Relaxed surfaces of Ni5F8O (P-1)

Miller indices refer to the conventional cell with roughly a = 5.6 Å, b = 7.3 Å, c = 8.9 Å, alpha = 96.8°, beta = 111.5°, gamma = 108.0°. A slab's termination, or an adsorbate's site, needn't be the most stable one. Unless it was free, the lattice is the bulk crystal's, which may come from another functional.

A (10-3) slab with CO added as an adsorbate (1 C, 48 F, 30 Ni and 7 O atoms), relaxed in r2SCAN with the first 44 atoms held:
86
Lattice="7.2688 0 0 1.0049 14.5711 0 0 0 22.6552" pbc="T T F"
F 4.309 1.252 5.86
F 4.103 13.049 6.076
F 4.5 5.858 6.265
F 2.987 10.32 6.264
F 1.965 7.383 6.445
O 0.748 4.699 6.521
Ni 2.532 5.535 6.638
F 3.073 3.563 6.727
Ni 6.348 5.429 6.755
F 1.701 0.921 6.951
F 6.66 1.961 7.033
Ni 4.792 2.681 7.016
Ni 1.198 2.927 6.999
F 1.499 12.737 7.102
Ni 3.558 0.001 7.156
Ni 7.232 0.069 7.277
F 6.47 13.737 7.34
Ni 2.085 9.056 7.37
Ni 3.319 11.868 7.373
O 7.635 9.97 7.503
Ni 7.032 11.809 7.481
F 6.499 7.129 7.744
Ni 5.97 9.025 7.673
F 5.165 10.98 7.817
F 5.486 4.202 8.089
F 3.94 8.42 8.233
F 4.074 1.513 8.425
F 2.651 5.633 8.631
F 3.814 13.377 8.644
F 1.337 2.878 8.976
F 2.63 10.664 8.963
F 0.157 0.18 9.221
F 1.415 8.059 9.358
F 7.327 11.949 9.428
Ni 7.92 10.012 9.539
O 6.177 9.122 9.612
Ni 4.438 9.973 9.592
Ni 3.201 7.193 9.722
Ni 6.783 7.271 9.771
F 7.353 5.305 9.868
F 4.978 6.377 9.979
Ni 1.899 4.458 10.078
Ni 5.533 4.458 10.078
F 6.088 2.539 10.177
F 3.712 3.61 10.289
Ni 4.282 1.648 10.383
Ni 0.596 1.724 10.43
O 5.894 14.37 10.542
Ni 4.152 13.479 10.614
Ni 7.631 13.516 10.562
F 4.741 11.542 10.725
F 2.382 0.858 10.795
F 3.623 8.746 10.923
F 2.459 6.039 11.173
F 2.17 12.829 11.193
F 1.156 3.28 11.522
F 0.984 10.106 11.504
F 6.932 7.342 11.78
F 7.126 0.5 11.923
F 5.606 4.71 12.048
F 6.903 12.512 12.333
F 4.567 1.795 12.413
Ni 6.102 14.468 12.481
Ni 5.036 11.685 12.671
O 4.437 13.524 12.652
F 5.587 9.76 12.8
Ni 1.473 11.621 12.777
Ni 2.715 14.43 12.781
Ni 3.814 8.869 12.862
Ni 7.486 8.903 12.975
Ni 2.615 6.002 13.139
F 4.39 6.996 13.085
F 3.294 10.769 13.054
F 2.081 8.001 13.19
Ni 6.236 6.187 13.294
Ni 4.76 3.498 13.371
F 0.767 5.352 13.431
Ni 1.311 3.378 13.502
O 3.086 4.226 13.624
F 1.865 1.53 13.708
F 6.612 3.011 13.864
F 1.807 13.17 13.888
F 7.953 10.432 14.059
F 6.763 7.723 14.333
C 5.719 5.313 14.989
O 5.626 5.09 16.09

A (10-3) slab with CO added as an adsorbate (1 C, 48 F, 30 Ni and 7 O atoms), relaxed in r2SCAN with the first 44 atoms held:
86
Lattice="7.2688 0 0 1.0049 14.5711 0 0 0 22.6552" pbc="T T F"
F 4.309 1.252 5.86
F 4.103 13.049 6.076
F 4.5 5.858 6.265
F 2.987 10.32 6.264
F 1.965 7.383 6.445
O 0.748 4.699 6.521
Ni 2.532 5.535 6.638
F 3.073 3.563 6.727
Ni 6.348 5.429 6.755
F 1.701 0.921 6.951
F 6.66 1.961 7.033
Ni 4.792 2.681 7.016
Ni 1.198 2.927 6.999
F 1.499 12.737 7.102
Ni 3.558 0.001 7.156
Ni 7.232 0.069 7.277
F 6.47 13.737 7.34
Ni 2.085 9.056 7.37
Ni 3.319 11.868 7.373
O 7.635 9.97 7.503
Ni 7.032 11.809 7.481
F 6.499 7.129 7.744
Ni 5.97 9.025 7.673
F 5.165 10.98 7.817
F 5.486 4.202 8.089
F 3.94 8.42 8.233
F 4.074 1.513 8.425
F 2.651 5.633 8.631
F 3.814 13.377 8.644
F 1.337 2.878 8.976
F 2.63 10.664 8.963
F 0.157 0.18 9.221
F 1.415 8.059 9.358
F 7.327 11.949 9.428
Ni 7.92 10.012 9.539
O 6.177 9.122 9.612
Ni 4.438 9.973 9.592
Ni 3.201 7.193 9.722
Ni 6.783 7.271 9.771
F 7.353 5.305 9.868
F 4.978 6.377 9.979
Ni 1.899 4.458 10.078
Ni 5.533 4.458 10.078
F 6.088 2.539 10.177
F 3.712 3.617 10.278
Ni 4.282 1.647 10.39
Ni 0.602 1.725 10.423
Ni 4.157 13.477 10.623
Ni 7.622 13.518 10.575
O 5.898 14.379 10.642
F 4.741 11.537 10.719
F 2.384 0.857 10.795
F 3.638 8.735 10.935
F 2.457 6.039 11.182
F 2.164 12.813 11.185
F 1.147 3.285 11.526
F 0.996 10.094 11.51
F 6.988 7.4 11.732
F 7.169 0.512 11.895
F 5.577 4.715 12.069
F 6.904 12.462 12.302
F 4.517 1.824 12.387
O 4.408 13.498 12.638
Ni 6.115 14.477 12.596
Ni 5.035 11.67 12.66
F 5.594 9.744 12.811
Ni 1.477 11.614 12.768
Ni 2.706 14.43 12.761
Ni 3.826 8.844 12.878
Ni 7.502 8.914 12.998
Ni 6.264 6.238 13.14
F 4.394 6.952 13.127
F 3.298 10.747 13.057
Ni 2.582 5.989 13.158
F 2.088 7.994 13.21
Ni 4.699 3.495 13.392
F 0.708 5.345 13.435
Ni 1.25 3.372 13.515
O 3.031 4.217 13.643
F 1.808 1.52 13.725
F 6.544 3.029 13.889
F 1.784 13.178 13.88
F 7.961 10.442 14.077
F 6.747 7.667 14.298
C 5.568 0.04 14.454
O 5.762 0.132 15.558

A (10-3) slab (48 F, 30 Ni and 6 O atoms), relaxed in r2SCAN with the first 44 atoms held:
84
Lattice="7.2688 0 0 1.0049 14.5711 0 0 0 22.6552" pbc="T T F"
F 4.309 1.252 5.86
F 4.103 13.049 6.076
F 4.5 5.858 6.265
F 2.987 10.32 6.264
F 1.965 7.383 6.445
O 0.748 4.699 6.521
Ni 2.532 5.535 6.638
F 3.073 3.563 6.727
Ni 6.348 5.429 6.755
F 1.701 0.921 6.951
F 6.66 1.961 7.033
Ni 4.792 2.681 7.016
Ni 1.198 2.927 6.999
F 1.499 12.737 7.102
Ni 3.558 0.001 7.156
Ni 7.232 0.069 7.277
F 6.47 13.737 7.34
Ni 2.085 9.056 7.37
Ni 3.319 11.868 7.373
O 7.635 9.97 7.503
Ni 7.032 11.809 7.481
F 6.499 7.129 7.744
Ni 5.97 9.025 7.673
F 5.165 10.98 7.817
F 5.486 4.202 8.089
F 3.94 8.42 8.233
F 4.074 1.513 8.425
F 2.651 5.633 8.631
F 3.814 13.377 8.644
F 1.337 2.878 8.976
F 2.63 10.664 8.963
F 0.157 0.18 9.221
F 1.415 8.059 9.358
F 7.327 11.949 9.428
Ni 7.92 10.012 9.539
O 6.177 9.122 9.612
Ni 4.438 9.973 9.592
Ni 3.201 7.193 9.722
Ni 6.783 7.271 9.771
F 7.353 5.305 9.868
F 4.978 6.377 9.979
Ni 1.899 4.458 10.078
Ni 5.533 4.458 10.078
F 6.088 2.539 10.177
F 3.713 3.61 10.287
Ni 4.282 1.645 10.384
Ni 0.597 1.724 10.433
O 5.894 14.366 10.544
Ni 4.15 13.475 10.616
Ni 7.632 13.514 10.564
F 4.743 11.538 10.728
F 2.382 0.857 10.797
F 3.639 8.736 10.934
F 2.46 6.039 11.179
F 2.171 12.823 11.192
F 1.146 3.283 11.525
F 0.988 10.11 11.512
F 6.99 7.402 11.731
F 7.125 0.496 11.923
F 5.579 4.713 12.067
F 6.905 12.508 12.34
F 4.565 1.786 12.412
Ni 6.102 14.462 12.483
Ni 5.038 11.677 12.675
O 4.436 13.517 12.654
F 5.599 9.75 12.815
Ni 1.483 11.619 12.783
Ni 2.717 14.431 12.788
Ni 3.833 8.846 12.879
Ni 7.506 8.915 12.999
Ni 6.273 6.234 13.14
F 4.404 6.955 13.123
F 3.302 10.749 13.054
Ni 2.597 5.988 13.156
F 2.095 7.995 13.205
Ni 4.717 3.485 13.4
F 0.722 5.352 13.43
Ni 1.263 3.381 13.518
O 3.048 4.216 13.635
F 1.829 1.532 13.713
F 6.564 3.057 13.892
F 1.815 13.166 13.892
F 7.967 10.438 14.08
F 6.755 7.664 14.295

A (10-3) slab (48 F, 30 Ni and 6 O atoms), relaxed in HSE06+D4 with the first 44 atoms held:
84
Lattice="7.2688 0 0 1.0049 14.5711 0 0 0 22.6552" pbc="T T F"
F 4.309 1.252 5.86
F 4.103 13.049 6.076
F 4.5 5.858 6.265
F 2.987 10.32 6.264
F 1.965 7.383 6.445
O 0.748 4.699 6.521
Ni 2.532 5.535 6.638
F 3.073 3.563 6.727
Ni 6.348 5.429 6.755
F 1.701 0.921 6.951
F 6.66 1.961 7.033
Ni 4.792 2.681 7.016
Ni 1.198 2.927 6.999
F 1.499 12.737 7.102
Ni 3.558 0.001 7.156
Ni 7.232 0.069 7.277
F 6.47 13.737 7.34
Ni 2.085 9.056 7.37
Ni 3.319 11.868 7.373
O 7.635 9.97 7.503
Ni 7.032 11.809 7.481
F 6.499 7.129 7.744
Ni 5.97 9.025 7.673
F 5.165 10.98 7.817
F 5.486 4.202 8.089
F 3.94 8.42 8.233
F 4.074 1.513 8.425
F 2.651 5.633 8.631
F 3.814 13.377 8.644
F 1.337 2.878 8.976
F 2.63 10.664 8.963
F 0.157 0.18 9.221
F 1.415 8.059 9.358
F 7.327 11.949 9.428
Ni 7.92 10.012 9.539
O 6.177 9.122 9.612
Ni 4.438 9.973 9.592
Ni 3.201 7.193 9.722
Ni 6.783 7.271 9.771
F 7.353 5.305 9.868
F 4.978 6.377 9.979
Ni 1.899 4.458 10.078
Ni 5.533 4.458 10.078
F 6.088 2.539 10.177
F 3.717 3.606 10.286
Ni 4.283 1.642 10.385
Ni 0.598 1.722 10.436
Ni 4.149 13.471 10.619
Ni 7.631 13.511 10.561
O 5.894 14.365 10.559
F 4.736 11.536 10.74
F 2.379 0.854 10.802
F 3.632 8.733 10.938
F 2.46 6.037 11.179
F 2.158 12.815 11.207
F 1.147 3.279 11.529
F 0.999 10.113 11.562
F 6.999 7.415 11.736
F 7.136 0.491 11.932
F 5.574 4.713 12.082
F 4.563 1.782 12.423
F 6.903 12.512 12.364
Ni 6.097 14.463 12.493
Ni 5.035 11.676 12.69
O 4.435 13.515 12.672
F 5.595 9.757 12.833
Ni 1.481 11.621 12.823
Ni 3.833 8.847 12.885
Ni 2.732 14.438 12.857
Ni 7.509 8.918 13.029
Ni 6.279 6.243 13.135
F 4.408 6.959 13.134
F 3.306 10.747 13.088
Ni 2.599 5.988 13.163
F 2.105 7.99 13.23
Ni 4.715 3.468 13.417
F 0.721 5.354 13.441
Ni 1.267 3.381 13.538
O 3.048 4.22 13.648
F 1.834 1.534 13.774
F 6.558 3.059 13.932
F 1.808 13.17 13.932
F 7.962 10.438 14.118
F 6.751 7.66 14.312
